Relaxed structures from a DFT study of interstitial H next to interstitial H in BAs (F-43m)

They can include metastable forms, forms that only their symmetry keeps from distorting, and reference structures, such as a clean host or a free molecule. Many lattices were held, and may come from another functional. Learned potentials proposed many of the starting structures, and made any amorphous part.

A supercell with the defect (108 As, 108 B and 2 H atoms), relaxed in r2SCAN:
218
Lattice="0 14.3535 0 -14.3535 0 0 0 0 14.3535" pbc="T T T"
B -9.571 0 0
B -9.569 4.784 0
B -7.175 7.177 -0.001
B -2.391 7.18 0
B -9.563 9.564 -0.001
As -1.365 13.324 1.03
As -13.167 1.198 1.192
As -8.375 1.196 1.195
As -3.629 1.236 1.186
As -10.767 3.586 1.197
As -5.991 3.598 1.194
As -1.199 3.593 1.193
As -13.157 5.978 1.194
As -8.362 5.97 1.196
As -3.589 5.983 1.195
As -10.724 8.329 1.193
As -5.98 8.373 1.196
As -1.193 8.372 1.198
As -13.087 10.696 1.166
As -8.371 10.764 1.195
As -3.592 10.775 1.193
As -10.765 13.156 1.198
As -5.986 13.161 1.192
H -0.511 12.447 1.905
B -11.959 0.006 2.388
B -7.178 0.003 2.392
B -2.448 0.056 2.38
B -9.567 2.393 2.393
B -4.806 2.413 2.39
B -0.003 2.396 2.389
B -11.96 4.783 2.392
B -7.176 4.784 2.392
B -2.394 4.786 2.392
B -14.351 7.169 2.393
B -9.545 7.152 2.394
B -4.785 7.176 2.393
B -11.899 9.507 2.373
B -7.175 9.568 2.392
B -2.395 9.569 2.388
B -9.561 11.96 2.393
B -4.789 11.965 2.388
B -13.902 11.514 2.839
H -13.219 10.833 3.52
As -10.761 1.198 3.589
As -5.984 1.199 3.587
As -1.201 1.198 3.58
As -13.157 3.587 3.588
As -8.372 3.588 3.589
As -3.592 3.591 3.587
As -10.758 5.971 3.591
As -5.98 5.979 3.589
As -1.197 5.978 3.589
As -13.152 8.349 3.594
As -8.365 8.366 3.591
As -3.59 8.371 3.589
As -10.742 10.759 3.594
As -5.98 10.765 3.588
As -8.371 13.158 3.589
As -3.592 13.16 3.579
As -1.223 10.696 3.657
As -13.087 13.187 3.657
B -9.563 0.001 4.79
B -4.784 0.002 4.781
B -0.004 0.005 4.784
B -11.961 2.391 4.784
B -7.176 2.393 4.785
B -2.394 2.392 4.781
B -9.566 4.78 4.787
B -4.786 4.784 4.785
B 0 4.783 4.785
B -11.956 7.164 4.788
B -7.172 7.174 4.786
B -2.394 7.17 4.789
B -0.021 9.505 4.848
B -9.556 9.564 4.789
B -4.784 9.569 4.784
B -11.899 11.981 4.847
B -7.175 11.961 4.785
B -2.395 11.965 4.784
As -13.158 1.197 5.984
As -8.37 1.198 5.981
As -3.588 1.195 5.979
As -10.764 3.585 5.981
As -5.982 3.589 5.98
As -1.196 3.587 5.98
As -13.156 5.973 5.987
As -8.372 5.98 5.982
As -3.591 5.978 5.981
As -1.202 8.33 6.023
As -10.764 8.371 5.982
As -5.978 8.371 5.983
As -13.152 10.76 6.004
As -8.365 10.763 5.987
As -3.59 10.764 5.982
As -10.724 13.16 6.024
As -5.98 13.157 5.98
As -1.193 13.155 5.981
B -11.956 0.002 7.184
B -7.175 0 7.176
B -2.391 0 7.174
B -9.569 2.392 7.177
B -4.785 2.393 7.174
B 0.001 2.394 7.178
B -11.959 4.78 7.179
B -7.176 4.785 7.176
B -2.392 4.784 7.176
B -14.351 7.153 7.201
B -9.568 7.176 7.177
B -4.783 7.176 7.177
B -11.956 9.565 7.189
B -7.171 9.567 7.179
B -2.394 9.564 7.183
B -14.351 11.96 7.185
B -9.545 11.959 7.201
B -4.785 11.961 7.177
As -10.765 1.198 8.376
As -5.983 1.198 8.369
As -1.196 1.196 8.37
As -13.158 3.588 8.374
As -8.373 3.589 8.372
As -3.591 3.59 8.37
As -10.765 5.98 8.373
As -5.982 5.982 8.372
As -1.195 5.97 8.383
As -13.156 8.366 8.381
As -8.372 8.372 8.373
As -3.591 8.372 8.376
As -10.758 10.762 8.382
As -5.98 10.765 8.374
As -1.197 10.764 8.375
As -13.157 13.159 8.376
As -8.362 13.157 8.383
As -3.589 13.158 8.371
B -9.569 0 9.57
B -4.788 0.002 9.563
B 0 0.003 9.567
B -11.96 2.394 9.569
B -7.178 2.393 9.567
B -2.393 2.396 9.563
B -9.569 4.785 9.568
B -4.785 4.787 9.567
B 0 4.784 9.57
B -11.959 7.175 9.573
B -7.176 7.177 9.569
B -2.392 7.177 9.569
B -9.566 9.567 9.573
B -4.786 9.568 9.569
B 0 9.568 9.57
B -11.96 11.961 9.571
B -7.176 11.961 9.57
B -2.394 11.962 9.567
As -13.159 1.199 10.763
As -8.376 1.198 10.764
As -3.595 1.204 10.754
As -10.766 3.589 10.765
As -5.983 3.591 10.762
As -1.199 3.598 10.756
As -13.158 5.979 10.766
As -8.373 5.981 10.764
As -3.591 5.983 10.763
As -10.764 8.372 10.768
As -5.982 8.373 10.765
As -1.196 8.373 10.766
As -13.157 10.765 10.766
As -8.372 10.764 10.766
As -3.592 10.766 10.762
As -10.767 13.156 10.767
As -5.991 13.16 10.756
As -1.199 13.16 10.761
B -2.401 0.01 11.944
B -0.001 2.413 11.941
B -4.806 11.963 11.94
B -11.964 0.002 11.961
B -7.183 0.002 11.956
B -9.571 2.393 11.96
B -4.788 2.397 11.957
B -11.96 4.784 11.96
B -7.178 4.786 11.96
B -2.393 4.791 11.957
B -9.568 7.176 11.962
B -4.785 7.179 11.96
B 0.001 7.175 11.959
B -11.961 9.569 11.962
B -7.176 9.568 11.96
B -2.394 9.572 11.961
B -9.567 11.961 11.96
B -0.004 11.965 11.957
As -1.207 1.235 13.118
As -3.595 3.6 13.149
As -3.629 13.167 13.117
As -10.768 1.195 13.158
As -5.993 1.203 13.15
As -13.159 3.591 13.155
As -8.376 3.59 13.156
As -10.765 5.977 13.155
As -5.983 5.984 13.155
As -1.196 5.983 13.157
As -13.158 8.369 13.156
As -8.37 8.372 13.155
As -3.589 8.374 13.158
As -10.761 10.764 13.155
As -5.984 10.766 13.155
As -1.201 10.774 13.155
As -13.167 13.161 13.155
As -8.375 13.158 13.157
B -4.801 0.01 14.343
B -0.012 0.054 14.299
B -2.401 2.409 14.344
B -0.004 9.569 14.348
B -11.959 11.965 14.348
B -2.448 11.974 14.298
B -11.964 2.392 14.352
B -7.183 2.397 14.351
B -4.788 4.791 14.351
B 0 4.786 14.35
B -11.956 7.169 14.352
B -4.784 9.572 14.352
B -7.178 11.962 14.351
